Relaxed structures: I-42d AgGaTe2(110) on Pnma BiCuS2(100)

2 cells of AgGaTe2(110) on 2 of BiCuS2(100), with [1-1-1] along [010]; the film is strained by +4.8% and −0.9% in the plane and −1.3% along its normal. The learned potential PET-MAD placed the film on the substrate, for up to three pairs of terminations. DFT then relaxed up to 6 Å on each side of the interface, with the rest of the substrate held and the rest of the film rigid, and the same atoms of each slab alone.

The interface (20 Ag, 32 Bi, 32 Cu, 20 Ga, 64 S and 40 Te atoms), relaxed in r2SCAN+rVV10:
208
Lattice="-7.7835 0 0 -3.8918 -14.3842 0 0 0 60.48" pbc="T T F"
S -4.862 -2.696 7.317
S -0.971 -2.696 7.317
Bi -8.846 -7.991 7.719
Bi -4.954 -7.991 7.719
S -6.813 -6.044 8.049
S -2.921 -6.044 8.049
Bi -6.811 -1.061 8.017
Bi -2.92 -1.061 8.017
Cu -8.794 -4.564 8.508
Cu -4.902 -4.564 8.508
S -8.749 -12.819 8.9
S -4.858 -12.819 8.9
Cu -10.692 -11.657 8.93
Cu -6.8 -11.657 8.93
S -6.838 -9.457 9.009
S -2.946 -9.457 9.009
S -6.804 -1.455 10.565
S -2.912 -1.455 10.565
S -8.755 -4.617 10.736
S -4.863 -4.617 10.736
Bi -6.812 -6.36 11.184
Bi -2.921 -6.36 11.184
Cu -6.808 -9.674 11.285
Cu -2.917 -9.674 11.285
Bi -8.753 -13.505 11.372
Bi -4.862 -13.505 11.372
Cu -4.858 -2.434 11.371
Cu -0.966 -2.434 11.371
S -8.757 -8.658 12.032
S -4.865 -8.658 12.032
S -10.7 -11.811 12.118
S -6.809 -11.811 12.118
S -4.865 -2.588 13.637
S -0.973 -2.588 13.637
S -6.811 -5.77 13.737
S -2.919 -5.77 13.737
Bi -6.811 -0.89 14.313
Bi -2.919 -0.89 14.313
Cu -10.702 -11.911 14.403
Cu -6.811 -11.911 14.403
Bi -8.756 -8.082 14.541
Bi -4.865 -8.082 14.541
Cu -8.756 -4.719 14.451
Cu -4.865 -4.719 14.451
S -8.756 -12.962 15.117
S -4.865 -12.962 15.117
S -6.811 -9.78 15.217
S -2.919 -9.78 15.217
S -8.756 -4.604 16.726
S -4.865 -4.604 16.726
S -6.811 -1.422 16.826
S -2.919 -1.422 16.826
Bi -6.811 -6.302 17.402
Bi -2.919 -6.302 17.402
Cu -6.811 -9.665 17.493
Cu -2.919 -9.665 17.493
Cu -4.865 -2.473 17.54
Cu -0.973 -2.473 17.54
Bi -8.756 -13.495 17.63
Bi -4.865 -13.495 17.63
S -8.756 -8.614 18.207
S -4.865 -8.614 18.207
S -10.702 -11.797 18.307
S -6.811 -11.797 18.307
S -4.865 -2.588 19.815
S -0.973 -2.588 19.815
S -6.811 -5.77 19.915
S -2.919 -5.77 19.915
Bi -6.811 -0.89 20.492
Bi -2.919 -0.89 20.492
Cu -10.702 -11.911 20.582
Cu -6.811 -11.911 20.582
Cu -8.756 -4.719 20.629
Cu -4.865 -4.719 20.629
Bi -8.756 -8.082 20.72
Bi -4.865 -8.082 20.72
S -8.756 -12.962 21.296
S -4.865 -12.962 21.296
S -6.811 -9.78 21.396
S -2.919 -9.78 21.396
S -8.756 -4.604 22.905
S -4.865 -4.604 22.905
S -6.811 -1.422 23.005
S -2.919 -1.422 23.005
Bi -6.811 -6.302 23.581
Bi -2.919 -6.302 23.581
Cu -6.811 -9.665 23.671
Cu -2.919 -9.665 23.671
Cu -4.865 -2.473 23.719
Cu -0.973 -2.473 23.719
Bi -8.756 -13.495 23.809
Bi -4.865 -13.495 23.809
S -8.756 -8.614 24.385
S -4.865 -8.614 24.385
S -10.702 -11.797 24.485
S -6.811 -11.797 24.485
S -4.847 -2.641 25.993
S -0.969 -2.618 25.988
S -6.805 -5.809 26.121
S -2.917 -5.785 26.092
Bi -6.789 -0.893 26.546
Cu -10.682 -11.995 26.739
Cu -6.793 -11.971 26.746
Bi -2.925 -0.899 26.682
Cu -8.749 -4.753 26.804
Bi -8.766 -8.102 26.925
Bi -4.901 -8.105 26.925
Cu -4.866 -4.766 26.851
S -4.846 -13.061 27.446
S -8.737 -13.048 27.454
S -2.938 -9.842 27.473
S -6.836 -9.845 27.559
S -6.787 -1.54 29.04
S -8.732 -4.859 29.097
S -4.852 -4.872 29.161
Cu -4.856 -2.678 29.242
Cu -0.949 -2.664 29.203
S -2.909 -1.567 29.196
Cu -2.961 -9.785 29.701
Cu -6.79 -9.805 29.812
Bi -2.861 -6.435 29.916
Bi -8.737 -13.553 30.043
Bi -4.76 -13.644 29.969
Bi -6.787 -6.548 30.064
S -10.699 -11.911 30.647
S -6.676 -11.912 30.613
S -4.89 -8.777 30.62
S -8.829 -8.89 30.715
Te -6.973 -2.513 32.391
Ag -7.06 -5.305 32.562
Ga -9.721 -8.766 32.789
Ag -5.366 -12.089 32.871
Te -4.505 -9.445 32.952
Te -2.027 -6.102 32.97
Te -7.945 -13.741 33.23
Ga -4.965 -1.731 33.66
Ag -7.978 -1.714 34.823
Te -8.7 -9.854 34.941
Te -3.977 -13.247 35.023
Te -5.948 -6 35.045
Te -2.997 -2.725 34.989
Ga -9.195 -12.449 35.099
Ag -6.14 -8.75 35.102
Ga -3.381 -5.308 35.107
Te -7.844 -13.303 37.207
Ga -5.287 -12.486 37.199
Ag -10.116 -8.953 37.157
Te -1.983 -6.164 37.169
Ga -7.235 -5.257 37.216
Ag -4.351 -1.716 37.209
Te -4.98 -9.852 37.333
Te -7.023 -2.614 37.281
Te -4.074 -13.403 39.365
Ag -9.213 -12.456 39.419
Ga -6.237 -8.845 39.438
Te -6.02 -6.211 39.365
Ag -3.376 -5.263 39.419
Ga -8.182 -1.653 39.438
Te -8.793 -9.676 39.504
Te -2.955 -2.484 39.504
Te -4.9 -9.67 41.562
Ga -10.126 -8.847 41.627
Te -6.846 -2.478 41.562
Ga -4.288 -1.655 41.627
Te -7.961 -13.404 41.703
Ag -5.319 -12.445 41.651
Te -2.123 -6.212 41.703
Ag -7.265 -5.253 41.651
Ga -9.155 -12.441 43.848
Te -8.939 -9.807 43.775
Ag -6.294 -8.859 43.83
Ga -3.318 -5.249 43.848
Te -3.101 -2.615 43.775
Ag -0.457 -1.667 43.83
Te -3.928 -13.272 43.914
Te -5.874 -6.08 43.914
Te -7.819 -13.266 45.973
Ga -5.261 -12.443 46.038
Te -1.981 -6.074 45.973
Ga -7.207 -5.251 46.038
Te -5.042 -9.808 46.113
Ag -2.4 -8.849 46.061
Te -6.988 -2.615 46.113
Ag -4.346 -1.657 46.061
Te -4.074 -13.403 48.186
Ag -9.213 -12.456 48.24
Te -6.02 -6.211 48.186
Ag -3.376 -5.263 48.24
Te -8.793 -9.676 48.324
Ga -6.237 -8.845 48.258
Te -2.955 -2.484 48.324
Ga -8.182 -1.653 48.258
Te -4.889 -9.713 50.358
Ga -2.379 -8.792 50.427
Te -6.835 -2.521 50.358
Ga -4.324 -1.6 50.427
Te -7.875 -13.357 50.525
Te -2.038 -6.164 50.525
Ag -5.083 -12.582 50.669
Ag -7.029 -5.39 50.669
Ag -6.595 -8.289 52.007
Ag -0.757 -1.097 52.007
Ga -9.606 -12.221 52.101
Ga -3.768 -5.029 52.101
Te -9.04 -9.707 52.613
Te -3.203 -2.514 52.613
Te -3.943 -13.08 53.158
Te -5.889 -5.888 53.158

The strained slab of I-42d AgGaTe2(110) alone (20 Ag, 20 Ga and 40 Te atoms), relaxed in r2SCAN+rVV10:
80
Lattice="-7.7835 0 0 -3.8918 -14.3842 0 0 0 34.56" pbc="T T F"
Te -4.878 -9.5 6.865
Te -6.824 -2.308 6.865
Te -8.021 -13.297 7.417
Te -2.183 -6.105 7.417
Ga -2.777 -8.614 7.937
Ga -4.723 -1.422 7.937
Ag -5.585 -11.879 8.027
Ag -7.531 -4.687 8.027
Ag -6.033 -9.016 9.327
Ag -7.979 -1.824 9.327
Te -8.836 -9.748 9.502
Te -2.999 -2.556 9.502
Ga -9.165 -12.381 9.587
Ga -3.328 -5.189 9.587
Te -3.892 -13.319 9.665
Te -5.838 -6.127 9.665
Te -7.809 -13.244 11.696
Te -1.971 -6.052 11.696
Ga -5.238 -12.467 11.761
Te -5.034 -9.821 11.819
Ag -2.396 -8.838 11.794
Ga -7.184 -5.275 11.761
Te -6.98 -2.629 11.819
Ag -4.342 -1.645 11.794
Te -4.054 -13.409 13.914
Te -6 -6.217 13.914
Ag -9.193 -12.461 13.969
Ga -6.216 -8.851 13.987
Ag -3.355 -5.269 13.969
Ga -8.162 -1.659 13.987
Te -8.773 -9.682 14.053
Te -2.935 -2.49 14.053
Te -4.88 -9.676 16.112
Te -6.825 -2.484 16.112
Ag -5.299 -12.451 16.2
Ga -10.105 -8.853 16.177
Ag -7.244 -5.259 16.2
Ga -4.268 -1.661 16.177
Te -7.941 -13.41 16.252
Te -2.103 -6.218 16.252
Te -8.918 -9.813 18.325
Te -3.081 -2.621 18.325
Ga -9.135 -12.447 18.398
Ag -6.274 -8.865 18.379
Ga -3.297 -5.255 18.398
Ag -8.22 -1.673 18.379
Te -3.908 -13.278 18.464
Te -5.854 -6.086 18.464
Te -7.798 -13.272 20.522
Te -1.961 -6.08 20.522
Ga -5.241 -12.449 20.587
Ag -10.163 -8.855 20.61
Ga -7.187 -5.257 20.587
Ag -4.326 -1.663 20.61
Te -5.022 -9.814 20.663
Te -6.968 -2.622 20.663
Te -4.054 -13.409 22.735
Te -6 -6.217 22.735
Ag -9.193 -12.461 22.79
Ga -6.216 -8.851 22.808
Ag -3.355 -5.269 22.79
Ga -8.162 -1.659 22.808
Te -8.773 -9.682 22.874
Te -2.935 -2.49 22.874
Te -4.869 -9.719 24.908
Te -6.815 -2.527 24.908
Ga -10.142 -8.798 24.976
Ga -4.304 -1.606 24.976
Te -7.855 -13.363 25.075
Te -2.017 -6.17 25.075
Ag -5.063 -12.588 25.218
Ag -7.009 -5.396 25.218
Ag -6.575 -8.295 26.556
Ag -0.737 -1.103 26.556
Ga -9.586 -12.227 26.65
Ga -3.748 -5.035 26.65
Te -9.02 -9.713 27.163
Te -3.182 -2.521 27.163
Te -3.923 -13.086 27.707
Te -5.868 -5.894 27.707
